Relaxed structures: I41/amd Sn(100) on Pm-3m HoMg(100)

7 cells of Sn(100) on 9 of HoMg(100), with [013] along [010]; the film is strained by +1.4% and −3.4% in the plane and +1.0% along its normal. The learned potential PET-MAD placed the film on the substrate, for up to three pairs of terminations. DFT then relaxed up to 6 Å on each side of the interface, with the rest of the substrate held and the rest of the film rigid, and the same atoms of each slab alone.

The interface (Ho36Mg36Sn56), relaxed in r2SCAN+rVV10:
128
Lattice="-11.291 0 0 -3.7637 -11.291 0 0 0 38.4" pbc="T T F"
Mg -13.173 -9.409 6.755
Mg -9.409 -9.409 6.755
Mg -5.646 -9.409 6.755
Mg -9.41 -5.646 6.755
Mg -5.646 -5.646 6.755
Mg -1.882 -5.646 6.755
Mg -9.409 -1.882 6.755
Mg -5.646 -1.882 6.755
Mg -1.882 -1.882 6.755
Ho -11.293 -7.528 8.729
Ho -7.529 -7.528 8.729
Ho -3.766 -7.528 8.729
Ho -11.293 -3.764 8.729
Ho -7.529 -3.764 8.729
Ho -3.766 -3.764 8.729
Ho -7.529 0 8.729
Ho -3.766 0 8.729
Ho -0.002 0 8.729
Mg -13.171 -9.41 10.657
Mg -9.408 -9.41 10.657
Mg -5.644 -9.41 10.657
Mg -13.171 -5.646 10.657
Mg -9.408 -5.646 10.657
Mg -5.644 -5.646 10.657
Mg -9.408 -1.882 10.657
Mg -5.644 -1.882 10.657
Mg -1.881 -1.882 10.657
Ho -11.291 -7.527 12.549
Ho -7.527 -7.527 12.549
Ho -3.764 -7.527 12.549
Ho -11.291 -3.764 12.549
Ho -7.527 -3.764 12.549
Ho -3.764 -3.764 12.549
Ho -7.527 0 12.549
Ho -3.764 0 12.549
Ho 0 0 12.549
Mg -13.173 -9.409 14.431
Mg -9.409 -9.409 14.431
Mg -5.646 -9.409 14.431
Mg -9.409 -5.646 14.431
Mg -5.646 -5.646 14.431
Mg -1.882 -5.646 14.431
Mg -9.409 -1.882 14.431
Mg -5.646 -1.882 14.431
Mg -1.882 -1.882 14.431
Ho -14.958 -11.283 16.333
Ho -7.55 -7.553 16.273
Ho -11.255 -7.523 16.259
Ho -3.765 -7.524 16.321
Ho -7.536 -3.714 16.264
Ho -3.882 -0.059 16.346
Ho -7.543 -0.011 16.286
Ho -3.796 -3.814 16.365
Ho -11.248 -3.704 16.355
Mg -5.74 -9.548 17.979
Mg -1.911 -1.842 18.098
Mg -9.472 -9.442 18.237
Mg -13.008 -5.669 18.173
Mg -9.374 -5.633 18.154
Mg -5.923 -5.61 18.186
Mg -12.888 -9.3 18.34
Mg -9.244 -1.871 18.434
Mg -5.852 -1.887 18.447
Ho -3.913 -7.489 19.727
Ho -3.758 -11.097 19.938
Ho -3.866 -3.94 19.947
Ho -7.386 -7.946 20.079
Ho -11.744 -3.458 20.371
Ho -3.401 -0.294 20.449
Ho -10.914 -7.081 20.482
Ho -7.894 -4.271 20.608
Ho -10.966 -10.824 20.744
Sn -13.342 -8.998 21.429
Sn -9.374 -1.775 21.499
Sn -5.738 -2.035 21.579
Sn -5.491 -5.963 21.773
Sn -2.229 -5.829 21.981
Sn -5.258 -9.246 22.153
Sn -8.482 -9.801 22.561
Sn -8.336 -6.687 22.743
Sn -0.865 -0.998 22.678
Sn -10.542 -4.721 22.821
Sn -3.034 -2.879 22.789
Sn -11.043 -8.483 23.194
Sn -12.281 -11.22 23.625
Sn -6.993 -3.823 23.582
Sn -2.902 -6.383 24.798
Sn -5.101 -8.584 25.01
Sn -4.331 -2.198 25.473
Sn -11.221 -1.515 25.476
Sn -8.849 -9.584 25.581
Sn -7.641 -6.889 25.622
Sn -13.96 -10.061 25.731
Sn -10.375 -5.376 25.685
Sn -5.32 -4.986 25.725
Sn -1.719 -3.853 25.842
Sn -6.321 -11.161 25.942
Sn -11.887 -7.948 25.915
Sn -8.627 -3.009 25.92
Sn -6.825 -0.667 25.893
Sn -8.033 -10.13 28.655
Sn -14.313 -9.787 28.652
Sn -10.722 -8.517 28.655
Sn -5.711 -8.174 28.652
Sn -13.41 -6.904 28.655
Sn -8.399 -6.561 28.652
Sn -4.807 -5.291 28.655
Sn -11.087 -4.948 28.652
Sn -7.495 -3.678 28.655
Sn -2.485 -3.335 28.652
Sn -10.184 -2.065 28.655
Sn -5.173 -1.722 28.652
Sn -1.581 -0.452 28.655
Sn -7.861 -0.109 28.652
Sn -13.704 -10.112 31.572
Sn -8.632 -9.824 31.581
Sn -5.101 -8.499 31.572
Sn -11.321 -8.211 31.581
Sn -7.789 -6.886 31.572
Sn -2.718 -6.598 31.581
Sn -10.478 -5.273 31.572
Sn -5.406 -4.985 31.581
Sn -1.875 -3.66 31.572
Sn -8.095 -3.372 31.581
Sn -4.563 -2.047 31.572
Sn -10.783 -1.759 31.581
Sn -7.252 -0.434 31.572
Sn -2.18 -0.146 31.581

The strained slab of I41/amd Sn(100) alone (Sn56), relaxed in r2SCAN+rVV10:
56
Lattice="-11.291 0 0 -3.7637 -11.291 0 0 0 22.4" pbc="T T F"
Sn -14.36 -9.806 6.843
Sn -5.758 -8.192 6.84
Sn -8.446 -6.58 6.84
Sn -11.134 -4.966 6.842
Sn -2.531 -3.353 6.841
Sn -5.22 -1.74 6.84
Sn -7.908 -0.128 6.839
Sn -8.123 -10.107 6.867
Sn -10.811 -8.494 6.865
Sn -13.5 -6.881 6.865
Sn -4.897 -5.268 6.867
Sn -7.585 -3.655 6.866
Sn -10.274 -2.042 6.865
Sn -1.671 -0.429 6.864
Sn -13.803 -10.095 9.716
Sn -8.71 -9.787 9.73
Sn -5.201 -8.482 9.714
Sn -11.398 -8.174 9.729
Sn -7.889 -6.868 9.714
Sn -2.795 -6.561 9.728
Sn -10.577 -5.255 9.715
Sn -5.484 -4.948 9.73
Sn -1.975 -3.642 9.715
Sn -8.172 -3.335 9.729
Sn -4.663 -2.029 9.714
Sn -10.86 -1.723 9.728
Sn -7.352 -0.416 9.713
Sn -2.257 -0.11 9.728
Sn -8.105 -10.12 12.678
Sn -14.385 -9.776 12.674
Sn -10.794 -8.507 12.678
Sn -5.783 -8.163 12.674
Sn -13.482 -6.894 12.678
Sn -8.471 -6.55 12.674
Sn -4.879 -5.281 12.678
Sn -11.159 -4.937 12.674
Sn -7.568 -3.668 12.678
Sn -2.557 -3.324 12.674
Sn -10.256 -2.055 12.678
Sn -5.245 -1.711 12.674
Sn -1.653 -0.442 12.678
Sn -7.933 -0.098 12.674
Sn -13.776 -10.101 15.594
Sn -8.705 -9.813 15.603
Sn -5.173 -8.488 15.594
Sn -11.393 -8.2 15.603
Sn -7.862 -6.875 15.594
Sn -2.79 -6.587 15.603
Sn -10.55 -5.262 15.594
Sn -5.479 -4.974 15.603
Sn -1.947 -3.649 15.594
Sn -8.167 -3.361 15.603
Sn -4.636 -2.036 15.594
Sn -10.855 -1.748 15.603
Sn -7.324 -0.423 15.594
Sn -2.253 -0.135 15.603

The interface (Ho36Mg36Sn56), relaxed in r2SCAN+rVV10:
128
Lattice="-11.291 0 0 -3.7637 -11.291 0 0 0 38.4" pbc="T T F"
Ho -11.294 -11.289 6.913
Ho -7.53 -11.289 6.913
Ho -3.767 -11.289 6.913
Ho -11.294 -7.525 6.913
Ho -7.53 -7.525 6.913
Ho -3.767 -7.525 6.913
Ho -11.294 -3.761 6.913
Ho -7.53 -3.761 6.913
Ho -3.767 -3.761 6.913
Mg -13.174 -9.406 8.768
Mg -9.41 -9.406 8.768
Mg -5.646 -9.406 8.768
Mg -9.41 -5.642 8.768
Mg -5.646 -5.642 8.768
Mg -1.883 -5.642 8.768
Mg -9.41 -1.878 8.768
Mg -5.646 -1.878 8.768
Mg -1.883 -1.878 8.768
Ho -11.296 -11.289 10.685
Ho -7.533 -11.289 10.685
Ho -3.769 -11.289 10.685
Ho -11.296 -7.525 10.685
Ho -7.533 -7.525 10.685
Ho -3.769 -7.525 10.685
Ho -11.296 -3.762 10.685
Ho -7.533 -3.762 10.685
Ho -3.769 -3.762 10.685
Mg -13.173 -9.409 12.604
Mg -9.409 -9.409 12.604
Mg -5.646 -9.409 12.604
Mg -9.409 -5.646 12.604
Mg -5.646 -5.646 12.604
Mg -1.882 -5.646 12.604
Mg -9.409 -1.882 12.604
Mg -5.646 -1.882 12.604
Mg -1.882 -1.882 12.604
Ho -11.291 -7.527 14.486
Ho -7.527 -7.527 14.486
Ho -3.764 -7.527 14.486
Ho -11.291 -3.764 14.486
Ho -7.527 -3.764 14.486
Ho -3.764 -3.764 14.486
Ho -7.527 0 14.486
Ho -3.764 0 14.486
Ho 0 0 14.486
Mg -1.848 -1.924 16.238
Mg -9.412 -9.356 16.279
Mg -9.379 -5.707 16.279
Mg -5.574 -9.376 16.391
Mg -1.908 -5.596 16.391
Mg -5.671 -1.943 16.353
Mg -9.426 -1.791 16.377
Mg -13.278 -9.524 16.454
Mg -5.591 -5.545 16.457
Ho -7.569 -11.235 17.921
Ho -11.145 -3.89 18.116
Ho -11.255 -7.624 18.185
Ho -3.732 -7.476 18.164
Ho -7.603 -3.717 18.194
Ho -11.255 -11.22 18.274
Ho -7.578 -7.451 18.313
Ho -3.511 -3.431 18.455
Ho -0.3 -0.36 18.487
Mg -13.471 -9.506 20.047
Mg -13.052 -5.668 20.036
Mg -5.628 -9.345 20.105
Mg -5.476 -5.475 20.063
Mg -8.89 -9.674 20.342
Mg -9.31 -1.798 20.28
Mg -5.789 -1.793 20.268
Mg -9.88 -5.869 20.596
Sn -12.155 -2.91 20.825
Mg -2.905 -0.829 20.769
Sn -7.678 -4.024 21.338
Sn -3.687 -7.325 21.435
Sn -11.304 -10.808 21.513
Sn -7.317 -7.356 21.714
Sn -3.731 -3.646 21.713
Sn -0.176 -0.048 21.823
Sn -10.014 -8.358 22.803
Sn -12.261 -6.46 22.752
Sn -6.497 -10.073 23.015
Sn -10.465 -4.009 23.072
Sn -4.777 -0.968 23.068
Sn -13.546 -9.259 23.231
Sn -8.255 -1.867 23.295
Sn -6.463 -6.581 24.519
Sn -4.231 -4.434 24.52
Sn -4.034 -8.065 25.509
Sn -4.887 -10.893 25.626
Sn -13.122 -6.048 25.614
Sn -8.868 -5.005 25.614
Sn -11.862 -3.364 25.625
Sn -6.662 -2.975 25.595
Sn -3.122 -1.787 25.573
Sn -12.168 -9.907 25.704
Sn -7.61 -9.169 25.698
Sn -10.291 -7.604 25.659
Sn -9.846 -1.188 25.718
Sn -5.845 -0.102 25.662
Sn -10.298 -11.073 28.518
Sn -6.706 -9.804 28.521
Sn -12.986 -9.46 28.518
Sn -9.395 -8.191 28.521
Sn -4.384 -7.847 28.518
Sn -12.083 -6.578 28.521
Sn -7.072 -6.234 28.518
Sn -3.48 -4.965 28.521
Sn -9.76 -4.621 28.518
Sn -6.168 -3.352 28.521
Sn -1.158 -3.008 28.518
Sn -8.857 -1.739 28.521
Sn -3.846 -1.395 28.518
Sn -0.254 -0.126 28.521
Sn -4.617 -11.11 31.446
Sn -12.377 -9.786 31.437
Sn -7.305 -9.497 31.446
Sn -3.774 -8.173 31.437
Sn -9.994 -7.884 31.446
Sn -6.462 -6.56 31.437
Sn -12.682 -6.271 31.446
Sn -9.151 -4.947 31.437
Sn -4.079 -4.658 31.446
Sn -11.839 -3.334 31.437
Sn -6.768 -3.045 31.446
Sn -3.236 -1.721 31.437
Sn -9.456 -1.432 31.446
Sn -5.925 -0.108 31.437
